Relaxed structures: Fm-3m AgBr(111) on Immm Sr2PdO3(001)

2 cells of AgBr(111) on 2 of Sr2PdO3(001), with [1-10] along [010]; the film is strained by +0.1% and −1.6% in the plane and +1.3% along its normal. The learned potential PET-MAD placed the film on the substrate, for up to three pairs of terminations. DFT then relaxed up to 6 Å on each side of the interface, with the rest of the substrate held and the rest of the film rigid, and the same atoms of each slab alone.

The interface (14 Ag, 14 Br, 24 O, 8 Pd and 16 Sr atoms), relaxed in r2SCAN+rVV10:
76
Lattice="0 3.9924 0 -7.0367 0 0 0 0 60.48" pbc="T T F"
O -5.276 1.996 6.737
O -1.757 1.996 6.737
Sr -3.522 3.991 6.876
Sr -0.003 3.991 6.876
O -5.284 3.991 8.693
O -1.766 3.991 8.693
Pd -5.275 1.994 8.775
Pd -1.757 1.994 8.775
Sr -3.521 3.992 10.639
Sr -0.003 3.992 10.639
O -5.276 1.995 10.824
O -1.758 1.995 10.824
O -3.518 0 13.103
O 0 0 13.103
Sr -5.277 1.996 13.273
Sr -1.759 1.996 13.273
Pd -3.518 0 15.152
Pd 0 0 15.152
O -3.518 1.996 15.152
O 0 1.996 15.152
Sr -5.277 1.996 17.031
Sr -1.759 1.996 17.031
O -3.518 0 17.201
O 0 0 17.201
O -5.277 1.996 19.493
O -1.759 1.996 19.493
Sr -3.518 0 19.662
Sr 0 0 19.662
O -5.277 0 21.542
O -1.759 0 21.542
Pd -5.277 1.996 21.542
Pd -1.759 1.996 21.542
Sr -3.518 0 23.421
Sr 0 0 23.421
O -5.277 1.996 23.591
O -1.759 1.996 23.591
O -0.019 0.002 25.844
O -3.539 0.002 25.889
Sr -5.266 1.998 26.05
Sr -1.734 1.998 26.055
Pd -3.558 0.003 27.927
Pd -0.038 0.003 27.905
O -6.929 2 27.956
O -3.398 1.999 28.012
Sr -5.297 2.008 29.848
O -0.016 0.004 29.917
Sr -1.686 1.992 29.857
O -3.534 0.001 29.992
Ag -3.553 0.026 32.205
Br -1.773 1.69 33.113
Br -5.564 2.635 33.053
Ag -4.15 1.174 34.818
Ag -0.553 3.64 34.75
Br -6.512 1.412 36.533
Br -2.968 3.374 36.451
Ag -1.782 1.394 38.167
Ag -5.3 3.39 38.167
Br -4.128 1.394 39.846
Br -0.609 3.39 39.846
Ag -6.473 1.394 41.524
Ag -2.955 3.39 41.524
Br -1.782 1.394 43.202
Br -5.3 3.39 43.202
Ag -4.128 1.394 44.881
Ag -0.609 3.39 44.881
Br -6.473 1.394 46.559
Br -2.955 3.39 46.559
Ag -1.782 1.394 48.237
Ag -5.3 3.39 48.237
Br -0.58 3.397 49.881
Br -4.118 1.41 49.961
Ag -6.447 1.39 51.614
Ag -2.899 3.395 51.716
Br -1.722 1.398 53.257
Ag -4.242 1.393 53.471
Br -5.902 3.389 53.716

The strained slab of Fm-3m AgBr(111) alone (14 Ag and 14 Br atoms), relaxed in r2SCAN+rVV10:
28
Lattice="0 3.9924 0 -7.0367 0 0 0 0 34.56" pbc="T T F"
Br -1.175 1.432 6.769
Ag -2.81 3.427 7.123
Br -5.345 3.437 7.19
Ag -4.2 1.433 8.775
Ag -0.56 3.415 8.884
Br -2.924 3.413 10.498
Br -6.469 1.418 10.606
Ag -1.758 1.42 12.234
Ag -5.276 3.416 12.234
Br -4.103 1.42 13.912
Br -0.585 3.416 13.912
Ag -6.449 1.42 15.591
Ag -2.931 3.416 15.591
Br -1.758 1.42 17.269
Br -5.276 3.416 17.269
Ag -4.103 1.42 18.947
Ag -0.585 3.416 18.947
Br -6.449 1.42 20.625
Br -2.931 3.416 20.625
Ag -1.758 1.42 22.304
Ag -5.276 3.416 22.304
Br -0.555 3.423 23.947
Br -4.094 1.436 24.028
Ag -6.423 1.416 25.681
Ag -2.875 3.421 25.782
Br -1.698 1.424 27.323
Ag -4.218 1.419 27.538
Br -5.878 3.416 27.782

The interface (14 Ag, 14 Br, 24 O, 8 Pd and 16 Sr atoms), relaxed in r2SCAN+rVV10:
76
Lattice="0 3.9924 0 -7.0367 0 0 0 0 64" pbc="T T F"
O -5.276 1.996 7.271
O -1.757 1.996 7.271
Sr -3.522 3.991 7.41
Sr -0.003 3.991 7.41
O -5.284 3.991 9.226
O -1.766 3.991 9.226
Pd -5.275 1.994 9.309
Pd -1.757 1.994 9.309
Sr -3.521 3.992 11.173
Sr -0.003 3.992 11.173
O -5.276 1.995 11.357
O -1.758 1.995 11.357
O -3.518 0 13.637
O 0 0 13.637
Sr -5.277 1.996 13.806
Sr -1.759 1.996 13.806
Pd -3.518 0 15.686
Pd 0 0 15.686
O -3.518 1.996 15.686
O 0 1.996 15.686
Sr -5.277 1.996 17.565
Sr -1.759 1.996 17.565
O -3.518 0 17.735
O 0 0 17.735
O -5.277 1.996 20.026
O -1.759 1.996 20.026
Sr -3.518 0 20.196
Sr 0 0 20.196
O -5.277 0 22.075
O -1.759 0 22.075
Pd -5.277 1.996 22.075
Pd -1.759 1.996 22.075
Sr -3.518 0 23.955
Sr 0 0 23.955
O -5.277 1.996 24.124
O -1.759 1.996 24.124
O -3.539 0.001 26.419
O -0.018 0.001 26.389
Sr -5.255 1.997 26.584
Sr -1.738 1.997 26.586
Pd -0.039 0.001 28.449
Pd -3.566 0.001 28.485
O -6.922 1.997 28.502
O -3.395 1.997 28.518
Sr -5.266 2.001 30.37
Sr -1.726 1.994 30.372
O -3.552 0.001 30.528
O -0.029 0.001 30.465
Br -0.002 1.98 33.331
Ag -5.884 0.071 34.78
Ag -1.827 2.606 35.086
Br -4.191 2.631 36.299
Br -0.77 0.569 36.886
Ag -3.195 0.54 38.304
Ag -6.497 2.555 38.346
Br -5.416 0.553 40
Br -1.898 2.549 40
Ag -0.725 0.553 41.678
Ag -4.243 2.549 41.678
Br -3.07 0.553 43.356
Br -6.589 2.549 43.356
Ag -5.416 0.553 45.035
Ag -1.898 2.549 45.035
Br -0.725 0.553 46.713
Br -4.243 2.549 46.713
Ag -3.07 0.553 48.391
Ag -6.589 2.549 48.391
Br -5.416 0.553 50.07
Br -1.898 2.549 50.07
Ag -0.836 0.554 51.771
Ag -4.115 2.549 51.773
Br -6.548 2.555 53.181
Br -3.133 0.561 53.768
Ag -5.451 0.549 55.032
Ag -1.505 2.567 55.221
Br -0.364 0.577 56.707

The strained slab of Fm-3m AgBr(111) alone (14 Ag and 14 Br atoms), relaxed in r2SCAN+rVV10:
28
Lattice="0 3.9924 0 -7.0367 0 0 0 0 38.4" pbc="T T F"
Br -0.146 3.407 7.459
Ag -6.09 1.383 8.93
Ag -1.83 2.623 9.266
Br -4.153 2.388 10.534
Br -0.745 0.607 11.129
Ag -3.195 0.498 12.506
Ag -6.436 2.596 12.521
Br -5.397 0.567 14.234
Br -1.879 2.563 14.234
Ag -0.706 0.567 15.912
Ag -4.225 2.563 15.912
Br -3.052 0.567 17.591
Br -6.57 2.563 17.591
Ag -5.397 0.567 19.269
Ag -1.879 2.563 19.269
Br -0.706 0.567 20.947
Br -4.225 2.563 20.947
Ag -3.052 0.567 22.626
Ag -6.57 2.563 22.626
Br -5.397 0.567 24.304
Br -1.879 2.563 24.304
Ag -0.818 0.568 26.005
Ag -4.096 2.563 26.007
Br -6.53 2.569 27.415
Br -3.115 0.575 28.003
Ag -5.432 0.563 29.266
Ag -1.486 2.581 29.455
Br -0.345 0.591 30.941
